Relaxed point defects in Cd5P2O10 (P21/c)

Each is one defect in a periodic cell, named by the atoms that it adds and removes. Nearby atoms may have rearranged, and its site needn't be the most stable one. Unless it was free, the lattice is the bulk crystal's, which may come from another functional.

One O vacancy (Cd20O39P8, charge +2), loosely relaxed in r2SCAN+rVV10:
67
Lattice="6.6552 -5.792 0.3313 6.6552 5.792 0.3313 -2.3144 0 10.814" pbc="T T T"
O 1.378 -0.386 0.296
O 8.292 -0.896 0.517
O 11.87 0.68 0.603
O 8.047 2.32 0.94
Cd 6.415 -1.756 1.417
P 4.653 0.471 1.537
Cd 6.522 3.865 1.459
O 3.838 -0.824 1.758
O 3.772 1.681 1.984
P 11.476 0.446 2.06
O 10.659 -0.855 2.201
Cd 1.761 0.467 2.319
Cd 8.416 0.66 2.336
O 5.95 0.361 2.378
O 6.099 -5.471 2.611
O 10.599 1.637 2.564
O 6.16 -2.671 3.365
O 6.069 3.14 3.541
Cd 3.818 -2.274 3.632
O 1.612 -1.426 3.567
O 1.721 2.17 3.732
Cd 3.787 3.572 3.739
O 8.147 -1.153 3.81
O 8.098 1.878 4.236
P 7.412 -2.435 4.271
P 7.356 3.213 4.412
Cd 5.657 0.923 4.597
Cd 5.615 -4.781 4.724
O 4.173 -0.637 5.041
O 3.797 -3.578 5.534
O 10.843 -0.602 5.5
O 3.973 2.188 5.611
O 6.944 -2.36 5.713
Cd 2.205 -0.146 5.666
Cd 8.855 0.025 5.844
O 6.986 3.449 5.872
O 0.262 0.564 6.115
O 6.868 0.49 6.423
Cd 5.402 -1.013 6.843
Cd 5.431 4.792 6.935
P 3.52 -3.31 7.008
P 3.62 2.425 7.074
O 2.568 -2.11 7.216
O 2.665 3.624 7.25
Cd 7.283 -3.506 7.727
O 2.891 1.178 7.663
O 4.855 -3.023 7.757
Cd 7.2 2.129 7.786
O 4.928 2.703 7.897
O 9.489 1.258 8.006
Cd 2.726 -0.689 9.016
O 4.956 5.578 9.031
O 5.009 -0.226 9.065
O 0.534 -1.22 9.206
O 7.048 -1.746 9.261
Cd 9.298 -0.658 9.394
O 0.026 1.312 9.574
P -0.486 -0.176 9.667
O 7.219 0.712 9.737
Cd 4.344 -3.876 9.814
P 6.305 -0.526 9.852
Cd 4.503 1.899 9.995
O 3.113 3.52 10.429
O 3.068 -2.321 10.474
O 2.704 0.655 10.877
Cd 1.147 2.873 10.864
Cd 1.06 -2.911 10.962

One O vacancy (Cd20O39P8, charge +1, atomic moments summing to 0.6 μB), loosely relaxed in r2SCAN+rVV10:
67
Lattice="6.6552 -5.792 0.3313 6.6552 5.792 0.3313 -2.3144 0 10.814" pbc="T T T"
O 1.416 -0.442 0.227
Cd 9.888 -2.854 0.532
O 8.344 -0.742 0.481
O 11.84 0.64 0.594
O 7.999 2.345 0.938
Cd 6.607 -1.963 1.388
Cd 6.477 3.891 1.428
P 4.694 0.387 1.559
O 3.813 -0.865 1.769
P 11.447 0.44 2.055
O 3.876 1.621 2.066
O 10.616 -0.848 2.233
Cd 1.751 0.561 2.209
Cd 8.375 0.676 2.336
O 5.992 0.209 2.39
O 6.084 -5.493 2.589
O 10.594 1.644 2.554
O 6.146 -2.696 3.454
O 1.587 -1.372 3.528
O 6.075 3.12 3.526
Cd 3.821 -2.258 3.632
Cd 3.785 3.548 3.742
O 1.733 2.171 3.783
O 8.136 -1.153 3.854
O 8.145 1.931 4.227
P 7.414 -2.437 4.326
P 7.366 3.248 4.386
Cd 5.662 0.908 4.568
Cd 5.626 -4.78 4.705
O 4.17 -0.637 5.07
O 10.838 -0.598 5.477
O 3.849 -3.564 5.557
O 4.01 2.193 5.617
Cd 2.189 -0.147 5.652
O 6.978 -2.342 5.778
O 6.997 3.493 5.846
Cd 8.853 0.043 5.856
O 0.254 0.571 6.113
O 6.859 0.534 6.404
Cd 5.416 -1.004 6.864
Cd 5.41 4.802 6.918
P 3.544 -3.334 7.035
P 3.63 2.421 7.074
O 2.571 -2.143 7.227
O 2.674 3.619 7.244
O 2.9 1.169 7.648
Cd 7.296 -3.512 7.765
O 4.855 -3.027 7.813
Cd 7.214 2.189 7.77
O 4.921 2.713 7.916
O 9.513 1.213 7.978
Cd 2.717 -0.709 9.028
O 4.997 -0.16 9.04
O 4.935 5.582 9.008
O 0.501 -1.308 9.092
O 7.042 -1.647 9.204
Cd 9.289 -0.668 9.417
O 0.135 1.22 9.48
P -0.465 -0.223 9.591
O 7.216 0.822 9.669
P 6.317 -0.422 9.803
Cd 4.441 -3.845 9.952
Cd 4.409 1.916 10.013
O 3.022 -2.328 10.476
O 2.941 3.472 10.474
O 2.728 0.588 10.903
Cd 1.023 -2.879 10.97

One Cd vacancy (Cd19O40P8, charge -2), loosely relaxed in r2SCAN+rVV10:
67
Lattice="6.6552 -5.792 0.3313 6.6552 5.792 0.3313 -2.3144 0 10.814" pbc="T T T"
O 1.367 -0.664 0.1
Cd 6.658 -2.871 0.36
Cd 9.883 2.835 0.544
O 11.824 0.853 0.653
O 7.953 2.214 1.075
O 8.336 -3.517 1.251
Cd 6.465 3.828 1.499
P 4.859 0.538 1.714
O 3.776 -0.562 1.861
O 10.458 -0.693 2.142
Cd 1.757 0.52 2.098
P 11.418 0.524 2.081
O 4.246 1.875 2.197
Cd 8.283 0.392 2.32
O 6.036 -5.633 2.57
O 6.038 0.171 2.626
O 10.674 1.73 2.697
O 6.18 -2.791 3.621
Cd 4.023 -2.059 3.594
O 1.728 -1.448 3.555
O 6.143 3.212 3.622
Cd 3.786 3.597 3.64
O 8.263 -1.348 3.922
O 1.699 1.945 3.934
O 8.125 1.837 4.223
P 7.478 -2.586 4.426
P 7.477 3.208 4.423
Cd 5.527 -4.713 4.673
Cd 5.633 1.089 4.689
O 4.179 -0.481 5.109
O 10.798 -0.537 5.371
O 3.816 -3.397 5.581
Cd 2.169 0.009 5.59
O 3.891 2.378 5.623
O 7.138 -2.367 5.91
Cd 8.822 0.023 5.92
O 7.115 3.455 5.89
O 0.159 0.518 6.048
O 6.841 0.57 6.47
Cd 5.449 -1.038 6.831
Cd 5.365 4.735 6.806
P 3.504 -3.163 7.07
P 3.51 2.62 7.085
O 2.654 -1.885 7.233
O 9.486 -1.815 7.614
O 2.618 1.468 7.615
Cd 6.972 -3.698 7.895
O 4.814 -2.975 7.854
O 9.365 1.405 7.924
Cd 7.186 2.221 7.871
O 4.84 2.639 7.894
O 4.962 -0.121 8.932
O 4.958 5.65 8.867
Cd 2.576 -0.489 9.082
O 6.94 -1.735 9.17
O 0.557 0.608 9.313
O 6.767 3.962 9.308
P -0.521 -0.5 9.459
Cd 9.374 -0.354 9.521
O 7.209 0.693 9.689
P 6.223 -0.504 9.765
Cd 4.53 1.988 10.009
O 2.675 -2.235 10.269
O 3.053 3.613 10.423
Cd 1.132 2.947 10.936
O 2.959 0.704 11.068
O 5.799 -0.8 11.193

One interstitial O atom (Cd20O41P8, charge -2), loosely relaxed in r2SCAN+rVV10:
69
Lattice="6.6552 -5.792 0.3313 6.6552 5.792 0.3313 -2.3144 0 10.814" pbc="T T T"
O 1.582 -0.627 0.193
O 5.196 0.679 0.273
Cd 9.894 -2.602 0.715
O 7.932 2.299 0.764
O 7.988 -3.495 1.024
Cd 6.301 -2.168 1.565
Cd 6.761 3.889 1.589
P 4.751 0.405 1.691
O 11.392 -1.392 1.796
O 3.827 -0.811 1.823
O 4.525 -3.654 1.943
P 11.395 0.466 2.049
Cd 1.786 0.669 2.089
Cd 8.109 0.706 2.214
O 4.017 1.619 2.302
O 6.029 0.061 2.547
O 6.066 -5.476 2.555
O 10.06 0.16 2.794
O 1.496 -1.299 3.425
Cd 4.028 3.81 3.522
Cd 3.817 -2.336 3.647
O 6.219 2.884 3.649
O 6.185 -2.591 3.795
O 8.428 -1.527 3.998
O 1.483 1.772 4.027
O 8.486 2.07 4.215
P 7.511 3.247 4.414
P 7.522 -2.62 4.57
Cd 5.475 0.925 4.612
Cd 5.766 -4.759 4.716
O 4.101 -0.693 5.129
O 10.988 -0.509 5.439
O 3.956 2.378 5.372
O 3.98 -3.508 5.677
Cd 2.124 -0.098 5.664
Cd 8.946 0.06 5.733
O 7.214 3.556 5.876
O 7.201 -2.408 6.043
O 6.895 0.535 6.242
O 0.219 0.594 6.308
Cd 5.498 -1.117 6.813
P 3.62 2.599 6.843
Cd 5.402 4.86 6.941
P 3.586 -3.333 7.138
O 2.701 -2.084 7.336
O 9.515 -1.879 7.354
O 2.859 1.366 7.379
Cd 7.189 2.168 7.699
O 4.929 2.739 7.688
O 9.421 1.22 7.932
O 4.87 -3.192 7.982
Cd 7.401 -3.534 8.103
O 6.723 -1.441 8.831
O 4.824 0.135 8.998
Cd 2.652 -0.587 9.119
O 4.928 5.56 9.099
Cd 9.145 -0.624 9.35
O 0.643 0.515 9.265
O 6.805 3.881 9.341
P -0.405 -0.575 9.522
O 7.146 0.871 9.58
O 2.291 3.097 9.567
P 6.14 -0.303 9.681
Cd 4.205 2.198 9.89
Cd 4.445 -3.955 10.081
O 3.052 -2.286 10.371
O 5.956 -0.737 11.134
Cd 7.757 2.646 11.157
O 9.299 0.613 11.301

One interstitial O atom (Cd20O41P8, charge -1, atomic moments summing to 0.9 μB), loosely relaxed in r2SCAN+rVV10:
69
Lattice="6.6552 -5.792 0.3313 6.6552 5.792 0.3313 -2.3144 0 10.814" pbc="T T T"
O 1.476 -0.653 0.123
O 8.198 -0.703 0.408
Cd 9.97 -2.79 0.548
O 8.008 -3.508 0.95
O 7.968 2.341 0.882
Cd 6.456 3.867 1.34
Cd 6.375 -2.117 1.506
P 4.74 0.414 1.643
O 3.754 -0.754 1.792
O 4.531 -3.619 1.927
O 11.006 -1.195 1.95
Cd 1.736 0.625 2.022
P 11.4 0.525 2.058
O 4.053 1.688 2.186
Cd 8.09 0.7 2.262
O 6.07 -5.501 2.531
O 5.983 0.056 2.537
O 10.117 0.383 2.997
O 1.499 -1.217 3.535
O 6.182 2.995 3.52
Cd 3.799 -2.276 3.626
Cd 3.921 3.674 3.643
O 6.17 -2.65 3.724
O 8.353 -1.429 3.925
O 1.579 1.865 3.947
O 8.413 2.113 4.174
P 7.449 3.301 4.37
P 7.505 -2.586 4.493
Cd 5.549 0.996 4.608
Cd 5.713 -4.815 4.664
O 4.162 -0.641 5.073
O 10.928 -0.592 5.497
Cd 2.192 0.003 5.542
O 3.888 2.269 5.526
O 3.958 -3.546 5.612
Cd 8.935 0.113 5.713
O 7.042 3.465 5.829
O 7.185 -2.367 5.971
O 0.23 0.529 6.165
O 6.912 0.542 6.279
Cd 5.487 -1.065 6.787
Cd 5.431 4.765 6.924
P 3.59 2.5 7.008
P 3.585 -3.312 7.073
O 2.657 -2.092 7.232
O 9.425 -2.024 7.557
O 2.822 1.278 7.583
Cd 7.253 2.176 7.723
O 4.934 2.643 7.784
Cd 7.238 -3.617 7.891
O 4.882 -3.077 7.895
O 9.477 1.24 7.951
O -1.694 -0.131 8.654
O 0.218 -1.777 8.927
O 4.952 -0.219 8.907
Cd 2.601 -0.62 9.043
O 7.007 -1.684 9.195
O 0.6 0.657 9.318
Cd 9.247 -0.632 9.375
P -0.423 -0.488 9.485
O 7.124 0.787 9.578
P 6.231 -0.466 9.755
Cd 4.486 1.888 9.897
Cd 4.41 -3.911 10.02
O 2.975 3.392 10.259
O 3.006 -2.282 10.352
O 2.907 0.604 11.031
Cd 7.699 2.786 11.201
O 9.32 0.621 11.326

One interstitial Cd atom (Cd21O40P8, charge +2), loosely relaxed in r2SCAN+rVV10:
69
Lattice="6.6552 -5.792 0.3313 6.6552 5.792 0.3313 -2.3144 0 10.814" pbc="T T T"
O 1.414 -0.716 0.119
O 8.118 -0.72 0.454
O 8.225 -3.569 0.827
O 7.986 2.299 1.047
Cd 6.407 -2.034 1.422
Cd 9.667 -2.09 1.514
Cd 6.471 3.838 1.545
P 4.779 0.512 1.705
O 3.744 -0.62 1.852
Cd 1.747 0.558 1.992
P 11.522 0.684 2.016
O 4.356 -3.715 2.088
O 4.157 1.826 2.242
O 10.373 -0.279 2.372
O 6.086 -5.572 2.526
O 6.038 0.112 2.519
Cd 8.281 0.705 2.455
O 6.197 -2.709 3.544
O 8.419 -1.507 3.576
O 1.562 -1.336 3.601
O 6.146 3.028 3.63
Cd 3.808 -2.164 3.662
O 1.645 1.868 3.84
Cd 3.91 3.442 3.976
P 7.543 -2.591 4.279
O 8.309 1.971 4.312
P 7.447 3.238 4.485
Cd 5.599 -4.809 4.612
Cd 5.633 0.972 4.66
O 4.177 -0.562 5.069
O 10.81 -0.587 5.459
Cd 2.193 0.044 5.518
O 3.98 -3.484 5.55
O 7.296 -2.183 5.73
O 3.676 2.113 5.763
O 7.009 3.426 5.931
Cd 8.806 -0.094 5.956
O 0.191 0.53 6.019
O 6.823 0.503 6.419
Cd 5.367 -1.032 6.831
Cd 5.399 4.762 6.873
P 3.545 -3.292 6.998
O 2.683 -2.027 7.17
P 3.444 2.544 7.211
Cd 7.089 -3.514 7.524
O 9.343 -1.914 7.634
O 4.851 -3.086 7.847
Cd 7.183 2.113 7.817
O 9.431 1.281 7.882
O 2.578 1.472 7.941
O 4.799 2.673 7.927
Cd 2.694 -0.745 9.021
O 4.949 -0.155 8.968
O 4.897 5.519 8.955
O 0.605 0.25 9.106
O 6.834 -1.862 9.243
O 6.648 3.682 9.377
P -0.534 -0.728 9.464
Cd 9.234 -0.616 9.489
O 7.239 0.585 9.654
P 6.205 -0.554 9.787
Cd 4.524 -3.891 9.932
Cd 1.298 2.05 10.005
Cd 4.546 1.988 10.05
O 2.997 -2.357 10.41
O 2.763 3.522 10.657
O 2.856 0.665 11.034
Cd 7.667 2.819 11.275
O 9.576 0.667 11.359

One interstitial P atom (Cd20O40P9, charge +5), loosely relaxed in r2SCAN+rVV10:
69
Lattice="6.6552 -5.792 0.3313 6.6552 5.792 0.3313 -2.3144 0 10.814" pbc="T T T"
O 1.567 -0.343 0.271
O 8.364 -0.469 0.677
O 8.052 2.454 0.828
O 8.552 -2.907 1.262
Cd 5.842 -2.321 1.449
Cd 6.611 3.988 1.39
P 8.864 -1.524 1.721
P 4.804 0.302 1.74
O 3.968 -1.003 1.941
O 10.345 -1.13 2.045
P 11.217 0.342 1.976
Cd 1.893 0.582 2.21
O 3.985 1.516 2.219
O 6.089 0.139 2.578
Cd 7.996 1.31 2.6
O 10.342 1.408 2.603
O 12.45 0.023 2.804
O 8.149 -1.268 3.107
O 6.15 -2.899 3.453
O 6.168 3.013 3.497
O 1.262 -0.975 3.662
Cd 3.663 -2.243 3.85
O 1.833 2.218 3.75
Cd 3.956 3.299 3.933
P 7.458 -2.471 4.127
O 8.358 2.401 4.464
P 7.272 3.509 4.497
Cd 5.617 -4.974 4.579
Cd 5.612 0.918 4.707
O 4.119 -0.618 5.182
O 7.259 -1.813 5.443
O 10.711 -0.68 5.374
O 4.048 -3.63 5.541
Cd 2.171 0.062 5.695
O 3.82 2.027 5.758
O 6.693 3.669 5.881
Cd 8.82 -0.026 5.999
O 0.185 0.724 6.052
O 6.869 0.65 6.485
Cd 5.408 -0.882 6.915
P 3.654 -3.387 6.984
Cd 5.229 5.022 6.96
O 2.537 -2.326 7.17
P 3.55 2.422 7.206
Cd 7.211 -3.357 7.599
O 9.205 -2.176 7.606
Cd 7.176 2.402 7.702
O 4.912 -2.87 7.774
O 2.848 1.232 7.929
O 4.865 2.802 7.925
O 9.847 1.077 7.964
Cd 2.749 -0.8 8.96
O 0.555 -1.393 9.116
O 4.912 5.383 9.132
O 4.979 -0.218 9.208
O 0.086 1.128 9.263
Cd 9.284 -0.732 9.399
O 7.006 -1.735 9.465
P -0.425 -0.314 9.589
O 7.236 0.78 9.575
Cd 4.484 -3.983 9.737
P 6.35 -0.423 9.818
Cd 4.471 1.905 9.98
O 3.079 -2.515 10.287
Cd 1.434 2.232 10.504
O 3.069 3.498 10.507
Cd 7.706 2.655 10.991
O 2.822 0.439 11.056
O 9.246 0.603 11.353

O in place of one Cd atom (Cd19O41P8, charge +2), relaxed in r2SCAN+rVV10:
68
Lattice="6.6552 -5.792 0.3313 6.6552 5.792 0.3313 -2.3144 0 10.814" pbc="T T T"
O 1.49 -0.511 0.126
O 8.146 -0.725 0.443
O 8.192 -3.499 0.911
O 9.395 -2.746 0.943
O 8.002 2.339 1.049
Cd 6.427 -1.91 1.468
P 4.828 0.56 1.628
O 3.945 -0.723 1.664
Cd 6.79 3.967 1.691
O 4.232 -3.967 1.989
P 11.517 0.458 1.953
Cd 1.93 0.593 2.176
O 10.506 -0.645 2.258
O 6.124 0.219 2.412
Cd 8.458 0.579 2.353
O 4.051 1.671 2.351
O 6.153 -5.557 2.477
O 1.626 -1.378 3.429
O 6.167 -2.719 3.523
Cd 3.868 -2.202 3.632
O 6.163 3.056 3.666
Cd 3.794 3.595 3.671
O 8.205 -1.251 3.853
O 1.705 2.064 3.857
O 8.375 1.962 4.19
P 7.458 -2.495 4.387
P 7.518 3.22 4.419
Cd 5.619 -4.761 4.63
Cd 5.571 1.004 4.591
O 4.163 -0.573 5.046
O 10.808 -0.535 5.392
O 3.899 -3.466 5.601
Cd 2.171 -0.143 5.67
O 4.022 2.397 5.666
O 7.053 -2.327 5.843
Cd 8.84 0.126 5.8
O 7.252 3.513 5.89
O 0.19 0.524 6.027
O 6.848 0.601 6.375
Cd 5.432 -0.993 6.827
Cd 5.398 4.738 6.783
P 3.589 -3.219 7.072
P 3.565 2.493 7.11
O 2.78 -1.93 7.3
O 2.805 1.232 7.567
O 9.306 -2.077 7.683
Cd 7.225 -3.634 7.778
Cd 7.187 2.211 7.8
O 4.929 -3.088 7.866
O 9.426 1.38 7.983
O 4.836 2.7 7.999
O 4.96 -0.145 8.975
O 4.896 5.509 8.953
O 0.577 0.512 9.105
O 7.014 -1.604 9.17
Cd 2.642 -0.559 9.153
Cd 9.154 -0.534 9.263
P -0.458 -0.556 9.447
O 6.791 3.853 9.415
O 7.143 0.816 9.736
P 6.227 -0.431 9.813
Cd 4.414 -3.948 9.882
Cd 4.655 1.969 10.041
O 3.091 -2.324 10.437
O 1.171 2.889 10.444
Cd 1.061 -2.866 10.969
O 2.852 0.963 10.99
O 9.62 0.397 11.282

O in place of one Cd atom (Cd19O41P8, charge -2), loosely relaxed in r2SCAN+rVV10:
68
Lattice="6.6552 -5.792 0.3313 6.6552 5.792 0.3313 -2.3144 0 10.814" pbc="T T T"
Cd 3.358 -2.886 0.19
Cd 3.643 2.984 0.346
O 8.131 -0.587 0.494
O 8.096 2.409 1.219
Cd 6.415 -1.851 1.442
O 7.682 -3.552 1.501
Cd 7.019 4.229 1.65
P 4.697 0.426 1.664
O 3.99 -0.935 1.786
P 11.285 0.353 2.033
O 10.33 -0.857 2.215
O 3.937 1.613 2.251
Cd 8.35 0.617 2.43
O 6.037 0.243 2.456
O 10.579 1.598 2.641
O 12.566 0.109 2.836
O 1.589 -1.448 3.55
O 6.093 3.072 3.641
O 6.101 -2.789 3.668
Cd 3.778 -2.252 3.671
Cd 3.758 3.467 3.709
O 7.925 -1.067 3.985
O 8.163 1.875 4.359
Cd 5.536 -4.837 4.54
O 8.439 -3.453 4.454
P 7.34 -2.392 4.517
P 7.388 3.204 4.474
Cd 5.724 0.889 4.6
O 4.131 -0.568 5.005
Cd 2.156 0.239 5.167
O 10.716 -0.632 5.432
O 3.868 -3.607 5.623
O 4.182 2.299 5.668
Cd 8.762 0.028 5.941
O 0.175 0.583 5.914
O 7.054 3.486 5.935
O 6.877 -2.194 5.965
O 6.781 0.556 6.518
Cd 5.409 4.753 6.778
Cd 5.188 -0.939 6.889
P 3.583 -3.388 7.11
P 3.655 2.318 7.096
O 2.686 -2.164 7.302
O 2.58 3.42 7.299
O 3.015 0.965 7.424
Cd 7.201 -3.58 7.726
Cd 7.217 2.224 7.839
O 4.902 -3.161 7.889
O 9.493 1.158 8.025
O 4.83 2.666 8.042
O 0.267 -1.819 8.941
O 0.706 0.613 8.932
O 5.017 5.602 8.863
O 4.944 -0.348 9.003
Cd 2.639 -0.647 9.066
O 7.226 -1.404 9.323
Cd 9.426 -0.833 9.389
P -0.323 -0.453 9.353
O 6.855 1.055 9.748
P 6.233 -0.357 9.859
Cd 4.28 -4.028 10.012
Cd 4.592 1.962 10.234
O 2.979 -2.338 10.406
O 3.29 3.637 10.713
O -0.614 -0.415 10.82
O 6.062 -3.385 10.995
O 2.753 0.711 11.006
O 9.242 0.598 11.361

O in place of one Cd atom (Cd19O41P8, charge +1, atomic moments summing to 0.9 μB), loosely relaxed in r2SCAN+rVV10:
68
Lattice="6.6552 -5.792 0.3313 6.6552 5.792 0.3313 -2.3144 0 10.814" pbc="T T T"
O 1.493 -0.542 0.123
O 8.193 -3.505 0.892
O 9.483 -2.693 0.963
O 7.986 2.343 1.056
Cd 6.5 -1.974 1.439
O 3.937 -0.755 1.699
P 4.879 0.484 1.671
Cd 6.793 3.977 1.706
O 4.254 -3.928 1.992
P 11.505 0.485 1.96
Cd 1.963 0.653 2.105
O 10.471 -0.596 2.27
Cd 8.424 0.564 2.333
O 4.141 1.617 2.402
O 6.14 -5.566 2.469
O 6.151 0.103 2.485
O 1.608 -1.346 3.431
O 6.179 -2.729 3.547
Cd 3.87 -2.181 3.635
Cd 3.817 3.592 3.635
O 6.168 3.047 3.668
O 8.252 -1.298 3.863
O 1.705 2.016 3.875
O 8.394 1.988 4.182
P 7.478 -2.525 4.399
P 7.523 3.237 4.413
Cd 5.637 -4.758 4.638
Cd 5.546 1.003 4.597
O 4.135 -0.57 5.077
O 10.827 -0.534 5.359
O 3.903 -3.459 5.604
Cd 2.147 -0.106 5.673
O 4.007 2.411 5.662
Cd 8.853 0.112 5.798
O 7.087 -2.343 5.858
O 7.244 3.525 5.883
O 0.17 0.548 6.071
O 6.854 0.598 6.333
Cd 5.451 -1.007 6.818
Cd 5.374 4.766 6.791
P 3.567 -3.233 7.075
P 3.547 2.543 7.105
O 2.745 -1.953 7.305
O 9.356 -1.975 7.648
O 2.737 1.32 7.577
Cd 7.172 2.197 7.774
Cd 7.194 -3.61 7.852
O 4.898 -3.094 7.879
O 9.416 1.35 7.959
O 4.821 2.708 7.997
O 4.905 -0.074 8.898
O 6.943 -1.53 9.039
O 4.889 5.51 8.969
O 0.589 0.486 9.12
Cd 2.652 -0.584 9.164
Cd 9.079 -0.539 9.302
P -0.46 -0.576 9.445
O 6.773 3.834 9.4
P 6.174 -0.4 9.741
O 7.1 0.858 9.707
Cd 4.47 -3.947 9.922
Cd 4.615 1.968 10.05
O 3.074 -2.356 10.429
O 1.332 2.853 10.525
Cd 1.055 -2.913 10.939
O 2.944 0.825 11.042
O 5.75 -0.655 11.179
O 9.596 0.402 11.285

O in place of one Cd atom (Cd19O41P8, charge -1, atomic moments summing to 0.9 μB), loosely relaxed in r2SCAN+rVV10:
68
Lattice="6.6552 -5.792 0.3313 6.6552 5.792 0.3313 -2.3144 0 10.814" pbc="T T T"
Cd 3.748 3.031 0.337
O 8.386 -3.52 0.422
O 8.083 -0.687 0.551
O 8.112 2.389 1.181
Cd 6.281 -1.839 1.501
Cd 7.038 4.202 1.642
O 7.874 -3.409 1.67
P 4.668 0.455 1.652
O 3.969 -0.915 1.761
P 11.324 0.361 2.009
O 10.387 -0.864 2.185
O 3.889 1.641 2.216
Cd 8.35 0.62 2.421
O 6.004 0.287 2.451
O 10.598 1.597 2.618
O 12.625 0.158 2.793
O 1.565 -1.424 3.531
O 6.102 -2.742 3.614
O 6.08 3.082 3.637
Cd 3.731 -2.252 3.673
Cd 3.739 3.473 3.716
O 7.924 -1.042 3.972
O 8.175 1.902 4.326
Cd 5.536 -4.811 4.513
O 8.411 -3.425 4.465
P 7.321 -2.354 4.515
P 7.379 3.22 4.464
Cd 5.714 0.905 4.608
O 4.121 -0.561 4.979
Cd 2.154 0.248 5.153
O 10.702 -0.602 5.39
O 3.855 -3.599 5.63
O 4.176 2.316 5.674
O 6.809 -2.171 5.941
Cd 8.767 0.123 5.887
O 0.17 0.581 5.88
O 7.066 3.479 5.933
O 6.783 0.57 6.528
Cd 5.399 4.736 6.711
Cd 5.145 -0.89 6.892
P 3.576 -3.382 7.117
P 3.67 2.28 7.111
O 2.679 -2.163 7.336
O 2.559 3.339 7.345
O 3.097 0.894 7.424
Cd 7.188 -3.587 7.668
O 4.899 -3.169 7.9
Cd 7.2 2.225 7.867
O 9.486 1.163 8.039
O 4.849 2.655 8.046
O 5.031 5.569 8.784
O 0.308 -1.8 9.012
O 4.953 -0.415 9.044
O 0.669 0.66 8.951
Cd 2.622 -0.654 9.094
Cd 9.411 -0.837 9.329
P -0.346 -0.437 9.337
O 7.205 -1.549 9.462
O 6.887 0.942 9.787
Cd 4.302 -4.056 9.943
P 6.223 -0.446 9.92
Cd 4.601 1.936 10.212
O 3.04 -2.373 10.44
O 3.367 3.67 10.65
O -0.736 -0.314 10.782
O 2.73 0.738 10.99
O 9.28 0.615 11.335
Cd 7.733 2.813 11.298

O in place of one P atom (Cd20O41P7, charge +1), loosely relaxed in r2SCAN+rVV10:
68
Lattice="6.6552 -5.792 0.3313 6.6552 5.792 0.3313 -2.3144 0 10.814" pbc="T T T"
O 1.662 -0.612 0.157
Cd 9.764 -2.641 0.527
O 7.934 2.419 0.779
O 7.795 -3.354 0.984
O 5.712 0.573 1.228
Cd 6.379 -1.72 1.38
Cd 6.511 3.964 1.353
P 11.338 0.516 1.918
O 3.912 -0.564 2.031
Cd 1.717 0.752 1.975
O 3.644 1.965 2.045
O 10.328 -0.608 2.222
O 4.747 0.535 2.204
Cd 8.43 0.932 2.229
O 10.704 1.863 2.345
O 12.633 0.199 2.722
O 7.053 -0.475 3.22
O 6.163 2.915 3.419
O 1.287 -1.076 3.483
O 6.041 -2.912 3.595
Cd 3.854 3.513 3.619
Cd 3.79 -2.338 3.759
O 8.043 -1.384 3.875
O 1.628 2.015 4.003
O 8.468 2.288 4.135
P 7.375 3.367 4.307
P 7.25 -2.678 4.485
Cd 5.628 -5.061 4.575
Cd 5.662 0.926 4.585
O 4.154 -0.631 5.057
O 10.789 -0.756 5.437
Cd 2.175 0.066 5.439
O 4.051 -3.684 5.609
O 3.963 2.168 5.569
O 6.904 3.476 5.749
O 6.916 -2.335 5.911
Cd 8.834 -0.197 6.009
O 0.197 0.554 6.089
O 6.884 0.515 6.356
Cd 5.335 -0.981 6.875
P 3.61 -3.455 7.043
P 3.581 2.421 7.017
Cd 5.409 4.804 6.955
O 2.572 -2.31 7.152
O 9.252 -2.189 7.514
O 2.862 1.166 7.587
Cd 7.22 2.243 7.649
Cd 7.188 -3.581 7.842
O 4.838 -3.043 7.916
O 9.6 1.058 7.938
O 4.845 2.745 7.871
O -1.649 -0.039 8.729
O 0.356 -1.532 8.825
Cd 2.587 -0.708 8.839
O 4.903 -0.108 8.966
O 7.027 -1.504 9.133
Cd 9.322 -0.739 9.363
O 0.624 0.896 9.398
P -0.333 -0.317 9.508
O 7.095 0.977 9.534
P 6.257 -0.298 9.73
Cd 4.33 -3.814 10.017
Cd 4.274 1.872 9.963
O 2.901 -2.158 10.39
O 2.863 3.419 10.477
Cd 7.615 2.857 11.042
O 5.95 -0.559 11.199
O 9.374 0.59 11.243

O in place of one P atom (Cd20O41P7, charge -1), loosely relaxed in r2SCAN+rVV10:
68
Lattice="6.6552 -5.792 0.3313 6.6552 5.792 0.3313 -2.3144 0 10.814" pbc="T T T"
O 1.541 -0.631 0.136
Cd 3.392 -2.729 0.271
O 8.255 -0.626 0.432
Cd 9.863 -2.752 0.542
O 8.073 2.295 0.84
O 7.9 -3.406 1.06
O 4.373 1.105 1.354
Cd 6.548 3.776 1.406
Cd 6.2 -1.83 1.461
O 5.781 1.226 1.464
O 4.031 -1.459 1.855
O 10.706 -1.087 2.027
P 11.451 0.269 1.961
Cd 1.747 0.617 2.017
Cd 8.462 0.72 2.35
O 6.103 -5.687 2.444
O 6.278 0.261 2.456
O 10.58 1.333 2.638
O 3.745 1.538 2.593
O 6.084 3.08 3.535
O 6.114 -2.759 3.646
O 1.388 -1.142 3.582
Cd 3.708 -2.229 3.745
Cd 3.768 3.595 3.68
O 8.19 -1.302 3.819
O 1.632 2.013 3.96
O 8.307 2.18 4.235
P 7.423 -2.514 4.421
P 7.338 3.365 4.412
Cd 5.606 -4.826 4.537
Cd 5.449 0.934 4.455
O 4.07 -0.588 5.217
O 10.774 -0.557 5.383
Cd 2.112 0.154 5.458
O 3.974 -3.542 5.566
O 3.89 2.284 5.587
Cd 8.774 0.041 5.807
O 7.117 -2.23 5.896
O 6.902 3.55 5.857
O 0.131 0.623 6.084
O 6.784 0.635 6.266
Cd 5.433 -0.983 6.846
Cd 5.303 4.875 6.871
P 3.575 -3.388 7.025
P 3.563 2.523 7.049
O 2.524 -2.271 7.196
O 9.346 -2.02 7.579
O 2.801 1.299 7.63
Cd 7.211 2.226 7.727
Cd 7.183 -3.566 7.82
O 4.884 2.748 7.841
O 4.836 -3.021 7.858
O 9.605 1.088 7.865
O -1.639 -0.057 8.675
Cd 2.587 -0.672 8.844
O 0.262 -1.708 8.91
O 4.944 -0.12 8.981
O 6.877 -1.774 9.232
Cd 9.299 -0.657 9.427
O 0.669 0.717 9.357
P -0.368 -0.432 9.493
O 7.26 0.671 9.479
P 6.254 -0.458 9.769
Cd 4.545 1.943 9.91
Cd 4.477 -3.801 10.038
O 3.028 -2.22 10.219
O 2.957 3.351 10.387
O 9.465 0.633 11.33
